Relaxed point defects in W2SeS3 (R3m)

Each is one defect in a periodic cell, named by the atoms that it adds and removes. Nearby atoms may have rearranged, and its site needn't be the most stable one. Unless it was free, the lattice is the bulk crystal's, which may come from another functional.

W in place of one Se atom (S24Se7W17, charge -4), loosely relaxed in r2SCAN+rVV10:
48
Lattice="-6.4046 -3.6977 6.3418 0 7.3954 6.3418 -6.4046 3.6977 -6.3418" pbc="T T T"
W -6.394 3.683 -6.309
Se -6.398 3.684 -1.702
S -6.405 9.238 -1.55
S -11.217 0.929 -1.514
S -4.786 0.922 -1.509
S -1.58 0.914 -1.51
S -3.22 3.65 -1.466
S -9.575 3.682 -1.474
W -6.38 5.603 -0.066
W -9.614 0.01 0.017
W -3.174 -0.011 0.02
W -1.56 2.744 0.04
W -11.219 2.761 0.038
W -7.991 8.28 -0.006
W -4.82 8.281 -0.009
W -7.89 2.752 0.146
W -4.988 2.824 0.224
S -7.999 6.39 1.517
S -4.806 6.412 1.538
S -11.197 0.911 1.591
S -7.982 0.891 1.6
S -4.808 0.892 1.595
S -1.594 0.901 1.59
S -9.575 3.734 1.562
S -3.212 3.71 1.578
S -6.404 9.205 1.555
W -6.467 3.823 1.801
Se -6.399 0.008 4.652
S -11.152 2.778 4.747
S -7.959 2.79 4.745
S -4.873 2.809 4.708
Se -9.616 5.559 4.662
Se -3.194 5.551 4.657
S -1.649 2.763 4.778
S -6.403 5.514 4.751
S -8.002 8.291 4.799
W -9.555 1.892 6.348
W -6.387 1.89 6.344
W -3.321 1.931 6.346
W -7.973 4.596 6.332
W -4.839 4.583 6.333
W -6.402 7.372 6.363
S -7.983 2.784 7.91
S -6.404 5.524 7.899
S -4.849 2.801 7.95
Se -9.609 5.518 8.04
Se -3.2 5.509 8.048
Se -6.397 0.021 8.085

W in place of one Se atom (S24Se7W17, charge -3, atomic moments summing to 0.9 μB), loosely relaxed in r2SCAN+rVV10:
48
Lattice="-6.4046 -3.6977 6.3418 0 7.3954 6.3418 -6.4046 3.6977 -6.3418" pbc="T T T"
Se -6.41 3.699 -1.674
S -11.206 0.918 -1.528
S -4.759 0.921 -1.511
S -1.56 0.898 -1.529
S -3.205 3.64 -1.477
S -6.393 9.231 -1.542
W -9.585 0.024 0.006
W -6.38 -0.003 0.012
W -1.555 2.714 0.025
W -11.196 2.767 0.016
W -8.05 2.767 0.01
W -6.429 5.615 -0.032
W -7.992 8.297 -0.003
W -4.813 8.285 0.004
W -6.382 11.071 0.026
W -5.097 2.913 0.345
S -11.18 0.915 1.575
S -7.97 0.947 1.562
S -4.78 0.91 1.586
S -1.572 0.894 1.583
S -9.586 3.708 1.57
S -3.193 3.677 1.588
S -8 6.436 1.557
S -4.815 6.424 1.551
S -6.394 9.21 1.559
W -6.548 3.795 1.851
Se -3.193 5.547 4.648
Se -6.412 -0.002 4.65
Se -9.606 5.549 4.665
S -3.231 0.007 4.791
S -11.167 2.758 4.777
S -7.981 2.774 4.764
S -4.826 2.781 4.782
S -1.641 2.78 4.77
S -6.394 5.523 4.766
S -7.982 8.295 4.776
W -3.227 1.857 6.342
W -7.969 4.599 6.343
W -4.82 4.611 6.342
W -9.579 1.845 6.358
W -6.412 1.867 6.35
W -3.135 7.377 6.352
S -7.998 2.773 7.91
S -4.813 2.774 7.899
S -6.397 5.543 7.898
Se -9.595 5.538 8.04
Se -6.391 0.003 8.068
Se -3.194 5.521 8.056

One S vacancy (S47Se16W32, charge -2), relaxed in r2SCAN+rVV10:
95
Lattice="-6.4046 -11.0931 0 -12.8092 0 0 -6.4046 -3.6977 -12.6837" pbc="T T T"
S -23.997 -13.872 -11.147
S -20.801 -13.875 -11.148
S -17.599 -13.875 -11.145
S -14.396 -13.876 -11.144
S -22.402 -11.108 -11.147
S -15.996 -11.105 -11.14
S -20.803 -8.33 -11.141
S -17.599 -8.327 -11.141
S -14.393 -8.329 -11.141
S -11.193 -8.329 -11.143
S -19.199 -5.554 -11.141
S -12.794 -5.556 -11.146
Se -19.204 -11.105 -11.005
Se -12.786 -11.106 -11.005
Se -15.996 -5.551 -11.007
Se -9.593 -5.555 -11.009
Se -9.706 -9.36 -7.987
Se -16.04 -9.232 -8.028
Se -12.824 -3.691 -8.038
Se -6.352 -3.571 -8.001
S -20.904 -12.046 -7.857
S -17.623 -12.008 -7.903
S -14.372 -11.959 -7.907
S -12.847 -9.295 -7.915
S -19.252 -9.244 -7.894
S -14.428 -6.467 -7.905
S -11.222 -6.49 -7.919
S -8.007 -6.476 -7.923
S -17.633 -6.442 -7.892
S -9.597 -3.676 -7.919
S -16.04 -3.607 -7.863
W -16.005 -12.924 -6.36
W -12.826 -7.405 -6.359
W -9.622 -7.376 -6.367
W -6.424 -7.386 -6.354
W -11.183 -4.638 -6.374
W -8.028 -4.624 -6.37
W -19.222 -12.915 -6.341
W -12.757 -12.745 -6.325
W -11.392 -10.286 -6.307
W -20.8 -10.218 -6.329
W -17.664 -10.171 -6.348
W -14.419 -10.153 -6.325
W -16.034 -7.355 -6.348
W -17.567 -4.609 -6.329
W -14.442 -4.631 -6.344
W -3.205 -1.857 -6.21
S -17.608 -12.018 -4.803
S -14.416 -12.016 -4.784
S -19.242 -9.234 -4.792
S -12.828 -9.222 -4.767
S -17.636 -6.456 -4.795
S -14.414 -6.471 -4.804
S -11.211 -6.476 -4.825
S -8.027 -6.46 -4.815
S -9.602 -3.693 -4.829
S -20.783 -12.018 -4.747
S -11.189 -12.023 -4.693
Se -9.661 -9.266 -4.681
S -15.993 -3.725 -4.746
Se -12.794 -3.708 -4.668
Se -6.416 -3.642 -4.682
Se -16.053 -9.224 -4.647
Se -12.791 -7.402 -1.709
Se -6.393 -7.402 -1.709
Se -9.592 -1.863 -1.709
Se -3.186 -1.859 -1.708
S -17.604 -10.185 -1.572
S -14.389 -10.182 -1.572
S -11.198 -10.179 -1.569
S -7.986 -10.178 -1.565
S -15.994 -7.396 -1.571
S -9.59 -7.398 -1.564
S -14.398 -4.635 -1.564
S -11.186 -4.636 -1.563
S -7.996 -4.638 -1.566
S -4.786 -4.636 -1.566
S -12.793 -1.855 -1.565
S -6.391 -1.854 -1.569
W -15.994 -11.075 -0.021
W -9.592 -11.074 -0.017
W -17.573 -8.343 -0.025
W -14.417 -8.344 -0.021
W -11.17 -8.341 -0.015
W -8.012 -8.341 -0.013
W -15.997 -5.557 -0.01
W -9.59 -5.556 -0.005
W -12.793 -5.529 -0.012
W -6.388 -5.529 -0.014
W -14.371 -2.796 -0.014
W -11.216 -2.796 -0.013
W -7.967 -2.798 -0.016
W -4.812 -2.797 -0.018
W -12.792 -0.008 -0.009
W -6.39 -0.008 -0.014

One W vacancy (S48Se16W31, charge -4), loosely relaxed in r2SCAN+rVV10:
95
Lattice="-6.4046 -11.0931 0 -12.8092 0 0 -6.4046 -3.6977 -12.6837" pbc="T T T"
W -19.211 -14.784 -12.679
W -22.39 -14.718 -12.68
W -16.039 -14.713 -12.68
W -23.932 -12.045 -12.681
W -14.494 -12.044 -12.681
W -22.398 -9.261 -12.679
W -16.031 -9.266 -12.678
W -20.753 -6.552 -12.681
W -17.669 -6.546 -12.681
W -14.395 -6.49 -12.681
W -11.22 -6.489 -12.682
S -23.958 -13.84 -11.154
S -14.474 -13.837 -11.154
S -19.213 -5.633 -11.156
S -20.789 -13.864 -11.125
S -17.639 -13.864 -11.12
S -22.392 -11.086 -11.126
S -16.036 -11.089 -11.122
S -20.816 -8.361 -11.119
S -17.612 -8.359 -11.122
S -14.412 -8.331 -11.137
S -11.205 -8.33 -11.137
S -12.807 -5.555 -11.136
Se -19.213 -11.104 -10.987
Se -12.807 -11.147 -11.018
Se -16.05 -5.532 -11.017
Se -9.565 -5.532 -11.018
Se -6.405 -3.698 -8.065
Se -16.013 -9.246 -8.043
Se -9.606 -9.246 -8.042
Se -12.809 -3.697 -8.043
S -20.819 -12.021 -7.893
S -17.609 -12.02 -7.892
S -14.418 -12.021 -7.904
S -11.199 -12.023 -7.905
S -19.214 -9.239 -7.892
S -12.81 -9.242 -7.9
S -17.62 -6.477 -7.904
S -14.407 -6.473 -7.9
S -11.212 -6.473 -7.901
S -7.998 -6.477 -7.905
S -16.011 -3.69 -7.905
S -9.608 -3.691 -7.905
W -12.808 -12.915 -6.355
W -17.588 -4.636 -6.355
W -8.03 -4.637 -6.355
W -19.214 -12.921 -6.339
W -20.795 -10.18 -6.339
W -17.632 -10.179 -6.338
W -14.39 -10.182 -6.346
W -11.231 -10.184 -6.347
W -16.013 -7.371 -6.347
W -12.808 -7.397 -6.343
W -9.606 -7.369 -6.348
W -6.404 -7.394 -6.339
W -14.433 -4.634 -6.347
W -11.186 -4.634 -6.347
W -9.605 -1.85 -6.34
W -3.202 -1.85 -6.34
S -20.815 -12.018 -4.782
S -17.613 -12.018 -4.782
S -14.408 -12.018 -4.791
S -11.21 -12.018 -4.79
S -19.214 -9.245 -4.782
S -12.81 -9.246 -4.791
S -17.611 -6.47 -4.79
S -14.411 -6.472 -4.791
S -11.207 -6.471 -4.791
S -8.007 -6.47 -4.79
S -16.012 -3.7 -4.79
S -9.606 -3.701 -4.791
Se -6.405 -3.698 -4.659
Se -16.012 -9.244 -4.633
Se -9.607 -9.244 -4.636
Se -12.81 -3.698 -4.634
Se -12.809 -7.406 -1.695
Se -6.402 -7.449 -1.663
Se -9.644 -1.834 -1.661
Se -3.161 -1.835 -1.661
S -14.382 -10.171 -1.552
S -11.237 -10.171 -1.558
S -15.989 -7.385 -1.553
S -9.63 -7.387 -1.556
S -14.416 -4.664 -1.559
S -11.203 -4.663 -1.556
S -17.56 -10.147 -1.517
S -8.063 -10.142 -1.519
S -8.013 -4.636 -1.541
S -4.796 -4.635 -1.542
S -12.807 -1.931 -1.521
S -6.403 -1.852 -1.541
W -14.412 -8.332 0
W -11.203 -8.336 0
W -12.81 -5.552 0
W -6.403 -5.54 0.001

One W vacancy (S48Se16W31, charge -5, atomic moments summing to 0.8 μB), loosely relaxed in r2SCAN+rVV10:
95
Lattice="-6.4046 -11.0931 0 -12.8092 0 0 -6.4046 -3.6977 -12.6837" pbc="T T T"
W -22.386 -14.722 -12.671
W -16.047 -14.705 -12.675
W -23.931 -12.043 -12.672
W -20.816 -12.025 -12.676
W -17.612 -12.027 -12.677
W -14.501 -12.034 -12.674
W -22.406 -9.254 -12.671
W -16.023 -9.258 -12.67
W -19.214 -9.25 -12.675
W -12.806 -9.234 -12.673
W -20.748 -6.554 -12.673
W -17.661 -6.549 -12.672
W -14.391 -6.488 -12.673
W -11.217 -6.486 -12.674
W -12.806 -3.696 -12.671
S -14.479 -13.831 -11.157
S -20.783 -13.862 -11.117
S -17.648 -13.857 -11.11
S -23.953 -13.841 -11.146
S -22.388 -11.08 -11.116
S -16.045 -11.08 -11.112
S -20.816 -8.367 -11.109
S -17.61 -8.365 -11.111
S -14.408 -8.329 -11.124
S -11.205 -8.326 -11.124
S -19.208 -5.635 -11.149
S -12.804 -5.555 -11.124
Se -19.215 -11.102 -10.971
Se -12.807 -11.145 -11.009
Se -16.044 -5.535 -11.006
Se -9.56 -5.528 -11.013
Se -6.409 -3.705 -8.056
Se -16.017 -9.263 -8.028
Se -9.615 -9.264 -8.026
Se -12.812 -3.703 -8.037
S -20.817 -12.021 -7.896
S -17.609 -12.029 -7.895
S -14.417 -12.02 -7.904
S -11.2 -12.029 -7.906
S -19.213 -9.227 -7.928
S -12.811 -9.227 -7.936
S -17.617 -6.479 -7.907
S -14.409 -6.479 -7.901
S -11.209 -6.475 -7.904
S -8 -6.485 -7.905
S -16.007 -3.687 -7.915
S -9.609 -3.687 -7.916
W -12.81 -12.918 -6.36
W -14.345 -10.172 -6.351
W -11.284 -10.186 -6.352
W -16.016 -7.373 -6.355
W -9.609 -7.373 -6.352
W -17.575 -4.632 -6.362
W -14.448 -4.638 -6.352
W -11.171 -4.629 -6.352
W -8.048 -4.641 -6.362
W -19.216 -12.922 -6.345
W -20.75 -10.17 -6.349
W -17.679 -10.183 -6.347
W -19.212 -7.403 -6.347
W -12.809 -7.407 -6.35
W -16.011 -1.856 -6.346
W -9.605 -1.857 -6.346
S -20.812 -12.016 -4.795
S -17.612 -12.025 -4.794
S -14.405 -12.02 -4.799
S -11.211 -12.028 -4.799
S -19.212 -9.232 -4.766
S -12.809 -9.232 -4.769
S -17.609 -6.469 -4.801
S -14.412 -6.479 -4.804
S -11.206 -6.474 -4.801
S -8.007 -6.475 -4.802
S -16.011 -3.699 -4.792
S -9.601 -3.697 -4.79
Se -16.016 -9.26 -4.666
Se -9.615 -9.263 -4.668
Se -12.812 -3.706 -4.652
Se -6.409 -3.706 -4.674
Se -12.811 -7.404 -1.695
Se -6.402 -7.446 -1.651
Se -9.638 -1.838 -1.653
S -11.248 -10.164 -1.554
S -9.638 -7.377 -1.551
S -14.416 -4.669 -1.551
S -11.201 -4.668 -1.55
Se -3.156 -1.833 -1.649
S -14.378 -10.169 -1.544
S -17.558 -10.149 -1.501
S -8.074 -10.133 -1.51
S -15.987 -7.38 -1.545
S -8.008 -4.634 -1.536
S -4.798 -4.631 -1.537
S -12.803 -1.93 -1.505
S -6.401 -1.854 -1.536

One Se vacancy (S48Se15W32, charge -2), relaxed in r2SCAN+rVV10:
95
Lattice="-6.4046 -11.0931 0 -12.8092 0 0 -6.4046 -3.6977 -12.6837" pbc="T T T"
S -24.014 -13.872 -11.152
S -20.815 -13.874 -11.155
S -17.615 -13.874 -11.154
S -14.413 -13.873 -11.153
S -22.415 -11.101 -11.158
S -16.013 -11.099 -11.158
S -20.814 -8.327 -11.157
S -17.614 -8.327 -11.158
S -14.411 -8.328 -11.151
S -11.207 -8.328 -11.152
S -19.215 -5.559 -11.155
S -12.809 -5.553 -11.151
Se -19.214 -11.1 -11.021
Se -12.809 -11.104 -11.008
Se -16.012 -5.552 -11.015
Se -9.605 -5.553 -11.014
Se -6.405 -3.692 -8.18
Se -16.01 -9.242 -8.017
Se -9.609 -9.242 -8.019
Se -12.811 -3.729 -8.008
S -20.826 -12.049 -7.897
S -17.597 -12.048 -7.893
S -14.419 -11.994 -7.946
S -11.195 -11.998 -7.945
S -19.213 -9.279 -7.908
S -12.811 -9.226 -7.878
S -17.61 -6.488 -7.914
S -14.414 -6.478 -7.859
S -11.206 -6.479 -7.86
S -8.006 -6.484 -7.911
S -16.066 -3.734 -7.883
S -9.557 -3.737 -7.884
W -12.809 -12.946 -6.485
W -9.653 -12.946 -6.366
W -19.211 -7.427 -6.362
W -7.847 -4.678 -6.385
W -4.966 -4.689 -6.388
W -9.552 -1.86 -6.364
W -19.212 -12.934 -6.343
W -20.791 -10.208 -6.348
W -17.635 -10.204 -6.346
W -14.386 -10.2 -6.346
W -11.238 -10.199 -6.35
W -16.032 -7.371 -6.323
W -12.81 -7.397 -6.31
W -9.587 -7.37 -6.325
W -14.466 -4.646 -6.327
W -11.156 -4.645 -6.327
S -20.839 -12.052 -4.807
S -17.583 -12.053 -4.808
S -14.332 -12.107 -4.826
S -11.279 -12.1 -4.831
S -19.214 -9.272 -4.796
S -12.81 -9.268 -4.785
S -14.432 -6.47 -4.768
S -11.186 -6.47 -4.769
S -17.691 -6.447 -4.779
S -7.928 -6.446 -4.783
S -16.163 -3.726 -4.832
S -9.46 -3.728 -4.826
Se -9.603 -9.269 -4.653
Se -16.017 -9.269 -4.647
Se -12.811 -3.706 -4.646
Se -12.809 -7.404 -1.72
Se -6.405 -7.402 -1.715
Se -9.603 -1.858 -1.718
Se -3.208 -1.857 -1.719
S -17.619 -10.179 -1.575
S -14.406 -10.183 -1.578
S -11.214 -10.183 -1.579
S -7.999 -10.18 -1.574
S -16.016 -7.398 -1.578
S -9.602 -7.396 -1.577
S -14.419 -4.629 -1.581
S -11.2 -4.63 -1.58
S -8.002 -4.631 -1.578
S -4.808 -4.629 -1.577
S -6.404 -1.858 -1.577
S -12.81 -1.848 -1.578
W -16.012 -11.072 -0.026
W -9.609 -11.074 -0.026
W -17.593 -8.34 -0.025
W -14.433 -8.342 -0.03
W -11.184 -8.343 -0.029
W -8.025 -8.339 -0.024
W -16.012 -5.552 -0.024
W -9.604 -5.551 -0.024
W -12.809 -5.525 -0.031
W -6.404 -5.53 -0.021
W -14.388 -2.793 -0.028
W -11.232 -2.793 -0.027
W -7.98 -2.795 -0.022
W -4.827 -2.794 -0.022
W -12.807 -0.008 -0.016
W -6.405 -0.01 -0.022
